Relaxed structures from a DFT study of a Ge dangling bond (backed by three Ge) near the interface of GeO2 on Ge(001) (model 2)

They can include metastable forms and reference structures, such as a clean host or a free molecule. Learned potentials proposed many of the starting structures, and made any amorphous part.

A periodic cell (Ge124H3O64, charge -1), relaxed in r2SCAN:
191
Lattice="11.3532 0 0 0 11.3532 0 -0.3471 0.6245 28.2975" pbc="T T T"
O 11.107 2.515 0.062
Ge 4.564 4.324 0.097
O 6.189 8.175 0.106
Ge 7.631 1.67 0.18
O 0.653 8.386 0.162
O 3.96 9.774 0.32
O 9.856 10.168 0.871
O 9.536 4.508 1.014
Ge 5.196 8.963 1.332
Ge 2.897 5.703 1.415
Ge 5.851 2.83 1.545
Ge 11.065 9.015 1.535
Ge 8.39 5.72 1.64
Ge 8.703 11.342 1.625
Ge 2.238 0.755 1.749
Ge 0.371 2.443 1.737
Ge 1.362 4.412 2.839
Ge 4.116 7.282 2.842
Ge 9.803 7.314 2.847
Ge 6.9 10.149 2.807
Ge 4.183 1.642 2.955
Ge 1.284 10.223 3.001
Ge 9.917 1.505 3.114
Ge 6.962 4.385 3.073
Ge 11.25 5.856 4.239
Ge 5.569 0.176 4.343
Ge 2.711 8.693 4.301
Ge 8.314 8.684 4.264
Ge 8.45 2.992 4.416
Ge 2.793 3.107 4.37
Ge 5.538 5.907 4.359
Ge 11.258 0.13 4.566
Ge 1.282 7.27 5.727
Ge 1.382 1.637 5.805
Ge 6.979 1.589 5.793
Ge 9.882 4.448 5.76
Ge 4.142 4.502 5.823
Ge 6.993 7.282 5.776
Ge 4.155 10.092 5.753
Ge 9.736 10.054 5.797
Ge 2.765 0.184 7.192
Ge 8.383 0.164 7.217
Ge -0.064 3.038 7.208
Ge 5.571 3.043 7.194
Ge 2.698 5.893 7.212
Ge 8.429 5.851 7.168
Ge 5.569 8.693 7.197
Ge 11.197 8.654 7.178
Ge 4.159 1.614 8.624
Ge 9.836 1.599 8.602
Ge 7 4.451 8.605
Ge 9.823 7.24 8.636
Ge 4.148 7.284 8.625
Ge 1.287 10.12 8.56
Ge 6.974 10.117 8.641
Ge 1.317 4.45 8.659
Ge 8.418 3.03 10.009
Ge 5.563 5.841 10.046
Ge 2.71 8.725 9.984
Ge 8.389 8.664 10.031
Ge -0.09 11.54 10.03
Ge 5.577 11.568 10.04
Ge 2.743 3.023 10.07
Ge -0.113 5.846 10.075
Ge 1.345 7.292 11.428
Ge 4.12 10.147 11.398
Ge 9.833 10.082 11.417
Ge 1.317 1.603 11.498
Ge 6.98 1.663 11.453
Ge 4.166 4.431 11.519
Ge 9.815 4.409 11.478
Ge 6.961 7.27 11.482
Ge -0.082 8.673 12.844
Ge 5.476 8.712 12.823
Ge 8.377 11.514 12.759
Ge -0.094 3.041 12.924
Ge 8.383 5.822 12.888
Ge 2.724 5.883 12.888
Ge 2.806 11.565 12.888
Ge 5.564 3.01 12.988
Ge 9.787 1.506 14.195
Ge 1.39 10.074 14.22
Ge 6.9 10.167 14.161
Ge 9.899 7.195 14.253
Ge 1.407 4.432 14.353
Ge 6.984 4.47 14.427
Ge 4.115 7.324 14.354
Ge 4.11 1.629 14.454
Ge 8.261 8.591 15.38
Ge 0.035 11.574 15.525
Ge 8.397 2.896 15.642
Ge -0.087 5.828 15.782
Ge 5.864 6.3 15.786
Ge 2.684 8.702 15.818
Ge 5.59 11.455 15.8
Ge 3.101 3.431 15.869
O 7.123 7.487 16.178
Ge 1.333 1.931 16.678
O 8.84 9.522 16.755
Ge 10.121 3.982 16.949
Ge 7.046 1.562 17.158
Ge 10.419 10.142 17.231
Ge 1.04 7.464 17.272
Ge 4.053 10.123 17.283
O 0.059 2.901 17.516
O 5.267 6.191 17.467
O -0.038 8.746 17.872
O 5.922 2.69 18.032
Ge 2.577 0.581 18.308
O 9.218 4.231 18.462
O 4.572 8.916 18.527
O 9.994 11.231 18.544
O 1.664 6.645 18.74
Ge 5.303 7.348 18.793
Ge 8.352 0.436 18.896
O 7.336 10.335 18.976
O 3.345 1.968 19.17
O 1.538 11.052 19.444
Ge 5.006 2.361 19.482
O 6.801 7.702 19.652
O 4.403 6.388 19.976
Ge 9.871 4.211 20.07
O 5.662 0.884 20.169
H 8.481 1.154 20.236
Ge 1.175 5.895 20.245
O 10.782 5.699 20.277
Ge 7.294 9.242 20.312
O 10.864 2.818 20.458
O 1.892 4.288 20.503
O 5.194 3.614 20.67
O 8.86 9.033 21.04
O 8.467 3.977 21.072
Ge 1.088 11.272 21.106
Ge 5.041 5.272 21.156
Ge 0.982 3.048 21.377
O 10.741 11.06 21.389
O 1.701 1.486 21.616
O 1.578 6.875 21.64
O 6.357 9.972 21.63
Ge 5.72 11.586 21.779
O 6.536 5.832 21.863
O 1.821 9.954 21.971
O 4 8.28 22.334
Ge 9.751 9.929 22.258
Ge 7.89 4.898 22.424
O 3.884 5.358 22.465
O 4.194 11.311 22.574
O 6.499 1.461 22.724
Ge 2.999 6.845 22.652
Ge 3.328 9.829 22.805
O 9.234 5.893 22.915
O 0.564 3.651 22.967
O 10.414 8.599 23.17
O 8.78 10.953 23.303
O 7.444 3.905 23.78
Ge 9.362 7.365 23.832
O 7.711 7.963 23.99
Ge 6.721 2.379 24.18
O 0.599 11.049 24.205
O 2.645 6.937 24.369
H 1.314 10.408 24.369
O 2.97 9.735 24.54
Ge 0.927 3.282 24.629
O 2.57 2.688 24.755
Ge 8.464 11.229 24.998
O 7.859 1.511 25.179
O 5.343 2.807 25.155
O 10.235 7.076 25.3
O -0.13 2.122 25.405
O 0.712 4.808 25.418
O 5.109 8.145 25.356
Ge 3.356 8.208 25.35
Ge 6.821 8.499 25.402
O 7.145 10.216 25.574
Ge 0.112 11.764 25.714
Ge 3.813 2.736 25.972
O 9.852 11.136 26.067
Ge 10.774 5.685 26.18
O 9.367 4.692 26.518
O 7.525 7.559 26.698
O 2.518 8.16 26.866
O 3.845 1.293 26.975
O 3.495 4.129 26.99
O 1.271 11.351 26.964
H 6.616 1.804 27.209
O 5.333 6.097 27.638
O 0.152 6.36 27.608
Ge 2.666 11.784 27.977
Ge 9.158 3.865 28.057
Ge 6.599 7.223 28.149
Ge 1.312 7.609 28.054

A periodic cell (Ge124H3O64, charge +1), relaxed in r2SCAN:
191
Lattice="11.3532 0 0 0 11.3532 0 -0.3471 0.6245 28.2975" pbc="T T T"
O 11.121 2.521 0.066
Ge 4.573 4.321 0.086
O 6.198 8.173 0.106
Ge 7.645 1.672 0.166
O 0.669 8.393 0.173
O 3.968 9.783 0.333
O 9.869 10.172 0.873
O 9.545 4.498 1.029
Ge 5.203 8.96 1.327
Ge 2.908 5.696 1.414
Ge 5.865 2.829 1.534
Ge 11.074 9.019 1.536
Ge 8.4 5.72 1.63
Ge 8.711 11.345 1.613
Ge 2.248 0.756 1.744
Ge 0.379 2.442 1.74
Ge 1.376 4.411 2.841
Ge 4.124 7.278 2.837
Ge 9.812 7.313 2.841
Ge 6.912 10.147 2.8
Ge 4.197 1.642 2.945
Ge 1.296 10.227 2.997
Ge 9.922 1.505 3.109
Ge 6.971 4.386 3.062
Ge 11.262 5.857 4.231
Ge 5.58 0.176 4.332
Ge 5.551 5.908 4.348
Ge 2.722 8.693 4.291
Ge 8.326 8.683 4.257
Ge 8.459 2.995 4.404
Ge 2.809 3.102 4.366
Ge 11.266 0.13 4.558
Ge 9.893 4.448 5.747
Ge 1.295 7.273 5.718
Ge 4.167 10.092 5.74
Ge 1.395 1.633 5.793
Ge 6.993 1.589 5.781
Ge 4.161 4.504 5.815
Ge 7.005 7.279 5.767
Ge 9.749 10.052 5.79
Ge 2.777 0.181 7.177
Ge 8.394 0.162 7.203
Ge -0.052 3.036 7.189
Ge 5.589 3.042 7.184
Ge 2.709 5.891 7.196
Ge 8.446 5.852 7.157
Ge 5.583 8.694 7.181
Ge 11.211 8.654 7.17
Ge 4.172 1.613 8.603
Ge 9.854 1.596 8.582
Ge 1.325 4.45 8.637
Ge 7.022 4.452 8.597
Ge 9.835 7.241 8.626
Ge 4.164 7.282 8.605
Ge 1.304 10.12 8.551
Ge 6.986 10.115 8.627
Ge 2.753 3.024 10.04
Ge 8.443 3.021 9.996
Ge 5.587 5.852 10.03
Ge 2.724 8.715 9.966
Ge 8.399 8.663 10.019
Ge -0.087 11.53 10.015
Ge 5.587 11.568 10.018
Ge -0.099 5.843 10.058
Ge 7.003 1.651 11.426
Ge 1.351 7.294 11.408
Ge 4.152 10.127 11.373
Ge 9.84 10.078 11.409
Ge 1.333 1.603 11.467
Ge 4.176 4.429 11.479
Ge 9.824 4.422 11.469
Ge 6.98 7.273 11.479
Ge 2.791 5.927 12.849
Ge -0.08 8.661 12.83
Ge 5.514 8.727 12.83
Ge 2.774 11.51 12.838
Ge 8.382 11.505 12.754
Ge -0.096 3.002 12.908
Ge 5.62 3.053 12.929
Ge 8.395 5.827 12.892
Ge 9.764 1.518 14.203
Ge 1.383 10.051 14.23
Ge 6.938 10.164 14.199
Ge 4.289 1.495 14.321
Ge 1.325 4.604 14.284
Ge 9.905 7.202 14.256
Ge 6.986 4.482 14.43
Ge 4.13 7.356 14.352
Ge 2.577 2.847 15.336
Ge 8.267 8.557 15.418
Ge -0.09 11.452 15.504
Ge 8.379 2.905 15.65
Ge 5.832 6.292 15.791
Ge 2.672 8.69 15.83
Ge -0.128 5.869 15.863
Ge 5.659 11.438 15.881
O 7.118 7.438 16.161
Ge 1.136 1.714 16.849
O 8.83 9.338 16.89
Ge 10.078 3.991 16.977
Ge 7.057 1.62 17.227
Ge 1.064 7.476 17.342
Ge 4.044 10.112 17.28
Ge 10.369 10.072 17.292
O 0.039 2.924 17.538
O 5.197 6.222 17.457
O 5.894 2.738 18.035
O 0.026 8.781 17.96
Ge 2.618 0.547 18.401
O 9.197 4.236 18.487
O 4.542 8.934 18.535
O 9.988 11.274 18.514
O 1.692 6.624 18.767
Ge 5.278 7.359 18.808
Ge 8.355 0.466 18.952
O 7.322 10.383 18.975
O 3.326 2.046 19.076
Ge 4.983 2.403 19.499
O 1.613 11.01 19.529
O 6.794 7.737 19.613
O 4.393 6.402 19.989
Ge 9.868 4.228 20.1
O 5.581 0.894 20.158
H 8.507 1.166 20.297
O 10.785 5.717 20.256
Ge 1.18 5.898 20.291
Ge 7.28 9.268 20.306
O 10.869 2.831 20.449
O 1.889 4.293 20.548
O 5.165 3.643 20.686
O 8.858 9.08 21
O 8.464 3.983 21.089
Ge 5.037 5.303 21.189
Ge 1.103 11.268 21.184
Ge 0.966 3.051 21.41
O 10.748 11.061 21.379
O 1.726 1.502 21.602
O 6.331 9.995 21.608
O 1.578 6.897 21.665
O 6.55 5.859 21.844
Ge 5.702 11.611 21.783
O 1.822 9.956 22.054
Ge 9.741 9.939 22.255
Ge 7.888 4.916 22.44
O 4.004 8.298 22.36
O 3.883 5.388 22.493
O 4.193 11.333 22.602
O 6.507 1.501 22.68
Ge 2.994 6.873 22.691
O 9.241 5.903 22.914
Ge 3.347 9.844 22.865
O 0.506 3.622 22.992
O 10.411 8.601 23.144
O 8.768 10.962 23.292
O 7.415 3.929 23.785
Ge 9.367 7.374 23.836
O 7.717 7.973 23.983
Ge 6.712 2.389 24.167
O 0.596 11.094 24.207
O 2.627 6.969 24.4
H 1.289 10.43 24.367
O 2.997 9.759 24.597
Ge 0.909 3.287 24.657
O 2.554 2.696 24.751
Ge 8.457 11.235 24.992
O 5.324 2.793 25.132
O 7.853 1.518 25.157
O 10.245 7.097 25.301
O 0.713 4.83 25.415
O 5.121 8.125 25.356
Ge 3.371 8.218 25.388
Ge 6.827 8.503 25.4
O -0.14 2.138 25.455
O 7.135 10.224 25.561
Ge 0.101 11.776 25.732
Ge 3.803 2.734 25.963
O 9.842 11.135 26.064
Ge 10.777 5.705 26.183
O 9.372 4.71 26.524
O 7.54 7.568 26.694
O 2.553 8.157 26.912
O 3.839 1.292 26.967
O 3.498 4.127 26.986
O 1.262 11.341 26.974
H 6.626 1.8 27.198
O 5.346 6.092 27.635
O 0.152 6.371 27.617
Ge 2.667 11.78 27.969
Ge 9.173 3.87 28.054
Ge 6.61 7.223 28.138
Ge 1.318 7.609 28.068

A periodic cell (Ge124H3O64, net moment 1 μB), relaxed in r2SCAN:
191
Lattice="11.3532 0 0 0 11.3532 0 -0.3471 0.6245 28.2975" pbc="T T T"
O 11.115 2.504 0.058
Ge 4.568 4.318 0.091
O 6.203 8.166 0.111
Ge 7.638 1.663 0.169
O 0.665 8.387 0.164
O 3.969 9.771 0.321
O 9.863 10.163 0.871
O 9.542 4.487 1.022
Ge 5.202 8.955 1.326
Ge 2.902 5.699 1.407
Ge 5.86 2.824 1.536
Ge 11.071 9.009 1.53
Ge 8.397 5.71 1.626
Ge 8.708 11.337 1.616
Ge 2.247 0.746 1.738
Ge 0.38 2.433 1.73
Ge 1.371 4.404 2.829
Ge 4.12 7.274 2.835
Ge 9.809 7.304 2.836
Ge 6.908 10.142 2.8
Ge 4.193 1.634 2.943
Ge 1.292 10.219 2.993
Ge 9.924 1.498 3.107
Ge 6.97 4.379 3.063
Ge 11.259 5.848 4.229
Ge 5.578 0.169 4.335
Ge 2.718 8.687 4.295
Ge 8.324 8.675 4.257
Ge 8.459 2.985 4.406
Ge 2.803 3.097 4.362
Ge 5.545 5.9 4.351
Ge 11.268 0.123 4.56
Ge 9.889 4.443 5.748
Ge 1.289 7.264 5.717
Ge 4.162 10.088 5.744
Ge 1.39 1.63 5.796
Ge 6.988 1.583 5.782
Ge 4.148 4.495 5.813
Ge 6.999 7.277 5.766
Ge 9.745 10.048 5.788
Ge 2.774 0.176 7.191
Ge -0.056 3.032 7.201
Ge 5.58 3.035 7.189
Ge 8.438 5.844 7.163
Ge 2.705 5.885 7.207
Ge 11.21 8.649 7.176
Ge 5.579 8.688 7.192
Ge 8.393 11.511 7.212
Ge 4.162 1.613 8.617
Ge 9.845 1.595 8.591
Ge 1.321 4.444 8.648
Ge 7.004 4.448 8.596
Ge 9.828 7.24 8.625
Ge 4.153 7.281 8.614
Ge 1.293 10.12 8.557
Ge 6.978 10.116 8.633
Ge 8.425 3.024 10.01
Ge 5.57 5.837 10.044
Ge 2.72 8.715 9.989
Ge 8.397 8.661 10.031
Ge -0.082 11.539 10.035
Ge 5.584 11.563 10.045
Ge 2.748 3.02 10.074
Ge -0.108 5.84 10.073
Ge 6.981 1.665 11.45
Ge 1.344 7.287 11.423
Ge 9.835 10.084 11.411
Ge 4.117 10.154 11.398
Ge 1.32 1.607 11.497
Ge 4.17 4.432 11.513
Ge 9.818 4.409 11.47
Ge 6.965 7.27 11.473
Ge -0.077 8.673 12.846
Ge 5.483 8.711 12.833
Ge 8.383 11.512 12.77
Ge -0.093 3.04 12.938
Ge 8.383 5.819 12.9
Ge 2.73 5.88 12.9
Ge 2.807 11.562 12.905
Ge 5.568 3.011 12.992
Ge 9.78 1.519 14.205
Ge 9.906 7.194 14.243
Ge 1.383 10.075 14.229
Ge 6.893 10.18 14.165
Ge 1.382 4.453 14.358
Ge 6.98 4.473 14.43
Ge 4.109 7.335 14.355
Ge 4.111 1.64 14.458
Ge 8.266 8.595 15.39
Ge 0.031 11.576 15.539
Ge 8.388 2.9 15.658
Ge -0.1 5.842 15.812
Ge 5.856 6.309 15.798
Ge 2.677 8.703 15.832
Ge 5.596 11.463 15.823
Ge 3.097 3.441 15.88
O 7.133 7.48 16.166
Ge 1.326 1.943 16.683
O 8.848 9.506 16.771
Ge 10.108 3.99 16.968
Ge 7.042 1.577 17.188
Ge 1.04 7.475 17.3
Ge 4.048 10.127 17.291
Ge 10.418 10.15 17.253
O 0.054 2.91 17.516
O 5.25 6.221 17.47
O -0.029 8.764 17.894
O 5.902 2.702 18.033
Ge 2.574 0.593 18.32
O 9.207 4.231 18.476
O 4.559 8.932 18.54
O 9.988 11.256 18.545
O 1.667 6.649 18.752
Ge 5.292 7.362 18.813
Ge 8.346 0.446 18.923
O 7.335 10.344 18.981
O 3.337 1.985 19.167
O 1.524 11.068 19.441
Ge 4.998 2.373 19.495
O 6.797 7.716 19.652
O 4.396 6.394 19.985
Ge 9.867 4.219 20.086
O 5.652 0.892 20.171
H 8.479 1.165 20.262
O 10.779 5.709 20.268
Ge 1.172 5.9 20.262
Ge 7.293 9.253 20.323
O 10.864 2.825 20.458
O 1.889 4.293 20.511
O 5.19 3.626 20.677
O 8.862 9.046 21.039
O 8.462 3.982 21.081
Ge 1.087 11.278 21.114
Ge 5.038 5.283 21.171
Ge 0.979 3.052 21.385
O 10.74 11.066 21.387
O 1.707 1.492 21.612
O 6.352 9.984 21.633
O 1.573 6.883 21.651
Ge 5.716 11.598 21.787
O 6.536 5.844 21.866
O 1.83 9.957 21.961
O 3.999 8.284 22.341
Ge 9.752 9.937 22.263
Ge 7.889 4.908 22.433
O 3.878 5.365 22.474
O 4.193 11.32 22.583
O 6.498 1.479 22.721
Ge 2.995 6.853 22.664
Ge 3.33 9.835 22.81
O 9.237 5.902 22.913
O 0.554 3.65 22.973
O 10.419 8.605 23.169
O 8.778 10.961 23.303
O 7.441 3.918 23.789
Ge 9.365 7.372 23.832
O 7.715 7.973 23.983
Ge 6.723 2.389 24.184
O 0.6 11.058 24.197
O 2.642 6.944 24.38
H 1.311 10.412 24.363
O 2.968 9.741 24.544
Ge 0.929 3.285 24.634
O 2.573 2.693 24.749
Ge 8.466 11.235 24.999
O 7.862 1.517 25.18
O 5.348 2.814 25.165
O 10.236 7.082 25.301
O -0.123 2.126 25.417
O 0.717 4.814 25.419
Ge 3.359 8.216 25.353
O 5.111 8.152 25.359
Ge 6.824 8.505 25.396
O 7.147 10.221 25.577
Ge 0.114 11.766 25.711
Ge 3.814 2.735 25.968
O 9.855 11.138 26.067
Ge 10.777 5.69 26.176
O 9.371 4.696 26.519
O 7.529 7.558 26.687
O 2.531 8.164 26.876
O 3.849 1.288 26.968
O 3.488 4.12 26.997
O 1.275 11.341 26.958
H 6.618 1.785 27.205
O 5.337 6.089 27.632
O 0.152 6.362 27.609
Ge 9.168 3.857 28.049
Ge 1.317 7.607 28.048
Ge 2.672 11.774 27.963
Ge 6.606 7.214 28.134

A periodic cell (Ge124H3O64, net moment 1 μB), relaxed in r2SCAN:
191
Lattice="11.3532 0 0 0 11.3532 0 -0.3471 0.6245 28.2975" pbc="T T T"
O 11.114 2.517 0.062
Ge 4.568 4.321 0.092
O 6.191 8.172 0.103
Ge 7.638 1.671 0.172
O 0.661 8.39 0.166
O 3.964 9.778 0.325
O 9.862 10.17 0.871
O 9.541 4.503 1.02
Ge 5.199 8.961 1.328
Ge 2.902 5.7 1.413
Ge 5.858 2.829 1.539
Ge 11.069 9.016 1.534
Ge 8.395 5.719 1.635
Ge 8.707 11.343 1.617
Ge 2.244 0.756 1.746
Ge 0.375 2.443 1.737
Ge 1.369 4.412 2.837
Ge 4.119 7.28 2.838
Ge 9.808 7.313 2.842
Ge 6.906 10.148 2.802
Ge 4.191 1.642 2.949
Ge 1.29 10.225 2.997
Ge 9.919 1.505 3.11
Ge 6.967 4.384 3.066
Ge 11.256 5.857 4.233
Ge 5.575 0.175 4.336
Ge 2.716 8.693 4.295
Ge 8.319 8.683 4.259
Ge 8.454 2.993 4.409
Ge 2.801 3.105 4.365
Ge 5.543 5.907 4.352
Ge 11.262 0.13 4.56
Ge 1.288 7.271 5.721
Ge 4.161 10.092 5.745
Ge 1.388 1.635 5.796
Ge 6.986 1.588 5.786
Ge 9.888 4.447 5.752
Ge 4.15 4.502 5.816
Ge 6.999 7.28 5.768
Ge 9.742 10.052 5.791
Ge 2.771 0.183 7.182
Ge 8.389 0.162 7.209
Ge -0.057 3.037 7.196
Ge 5.578 3.042 7.186
Ge 2.704 5.891 7.202
Ge 8.437 5.851 7.159
Ge 5.576 8.693 7.187
Ge 11.203 8.654 7.173
Ge 4.165 1.613 8.612
Ge 9.847 1.596 8.589
Ge 1.321 4.45 8.646
Ge 7.009 4.451 8.596
Ge 9.829 7.24 8.628
Ge 4.156 7.281 8.612
Ge 1.296 10.12 8.553
Ge 6.98 10.115 8.632
Ge 8.429 3.025 9.995
Ge 5.576 5.846 10.035
Ge 2.718 8.719 9.97
Ge 8.395 8.663 10.023
Ge -0.087 11.535 10.023
Ge 5.58 11.566 10.026
Ge 2.748 3.023 10.054
Ge -0.107 5.843 10.064
Ge 6.994 1.654 11.431
Ge 1.347 7.294 11.413
Ge 4.134 10.135 11.384
Ge 9.838 10.078 11.411
Ge 1.326 1.605 11.483
Ge 4.173 4.43 11.496
Ge 9.816 4.413 11.468
Ge 6.97 7.272 11.479
Ge -0.08 8.666 12.835
Ge 5.496 8.721 12.825
Ge 8.379 11.508 12.752
Ge -0.102 3.022 12.909
Ge 8.389 5.824 12.886
Ge 2.762 5.911 12.862
Ge 2.789 11.534 12.862
Ge 5.602 3.032 12.95
Ge 9.773 1.512 14.194
Ge 1.387 10.061 14.226
Ge 6.924 10.163 14.179
Ge 1.347 4.532 14.291
Ge 9.902 7.196 14.252
Ge 4.224 1.542 14.364
Ge 6.989 4.474 14.426
Ge 4.123 7.342 14.351
Ge 8.265 8.568 15.398
Ge -0.038 11.506 15.51
Ge 8.39 2.899 15.645
Ge 2.84 3.127 15.596
Ge -0.107 5.85 15.823
Ge 5.845 6.292 15.783
Ge 2.68 8.696 15.825
Ge 5.634 11.441 15.844
O 7.117 7.458 16.163
Ge 1.222 1.796 16.775
O 8.83 9.411 16.833
Ge 10.103 3.983 16.961
Ge 7.054 1.592 17.195
Ge 1.054 7.47 17.307
Ge 4.048 10.12 17.282
Ge 10.388 10.101 17.259
O 0.045 2.905 17.538
O 5.226 6.203 17.457
O 0 8.766 17.917
O 5.905 2.715 18.028
Ge 2.593 0.557 18.365
O 9.207 4.239 18.468
O 4.559 8.924 18.527
O 9.992 11.251 18.527
O 1.677 6.63 18.751
Ge 5.289 7.351 18.796
Ge 8.355 0.451 18.927
O 7.329 10.36 18.976
O 3.336 2.008 19.124
Ge 4.996 2.384 19.488
O 1.592 11.01 19.503
O 6.797 7.716 19.628
O 4.396 6.394 19.979
Ge 9.862 4.225 20.081
O 5.631 0.893 20.159
H 8.499 1.158 20.27
O 10.778 5.713 20.263
Ge 1.172 5.896 20.266
Ge 7.285 9.253 20.307
O 10.853 2.828 20.458
O 1.88 4.288 20.525
O 5.179 3.631 20.676
O 8.854 9.05 21.023
O 8.451 3.991 21.068
Ge 5.034 5.289 21.172
Ge 1.091 11.264 21.153
Ge 0.963 3.049 21.395
O 10.738 11.057 21.382
O 1.703 1.493 21.607
O 1.572 6.887 21.65
O 6.34 9.981 21.616
Ge 5.708 11.597 21.775
O 6.534 5.849 21.863
O 1.808 9.951 22.032
O 3.997 8.289 22.342
Ge 9.741 9.931 22.257
Ge 7.884 4.908 22.43
O 3.874 5.373 22.474
O 4.182 11.323 22.567
O 6.497 1.476 22.704
Ge 2.99 6.861 22.669
Ge 3.335 9.836 22.834
O 9.235 5.896 22.912
O 0.528 3.635 22.982
O 10.411 8.598 23.157
O 8.771 10.955 23.298
O 7.432 3.911 23.779
Ge 9.363 7.367 23.833
O 7.713 7.966 23.986
Ge 6.713 2.382 24.173
O 0.596 11.073 24.211
O 2.63 6.96 24.381
H 1.305 10.426 24.371
Ge 0.916 3.283 24.645
O 2.996 9.753 24.571
O 2.559 2.691 24.753
Ge 8.457 11.23 24.996
O 5.332 2.805 25.142
O 7.851 1.511 25.169
O 10.239 7.084 25.299
O -0.138 2.131 25.434
O 0.713 4.819 25.418
O 5.116 8.125 25.355
Ge 3.365 8.214 25.368
Ge 6.824 8.497 25.401
O 7.136 10.217 25.568
Ge 0.104 11.771 25.727
Ge 3.806 2.735 25.967
O 9.843 11.135 26.067
Ge 10.776 5.694 26.182
O 9.37 4.701 26.52
O 7.533 7.562 26.696
O 2.535 8.16 26.887
O 3.841 1.291 26.968
O 3.494 4.127 26.989
O 1.264 11.347 26.972
H 6.62 1.8 27.203
O 5.341 6.091 27.636
O 0.152 6.366 27.612
Ge 2.666 11.782 27.973
Ge 9.165 3.867 28.054
Ge 6.604 7.221 28.143
Ge 1.316 7.61 28.06
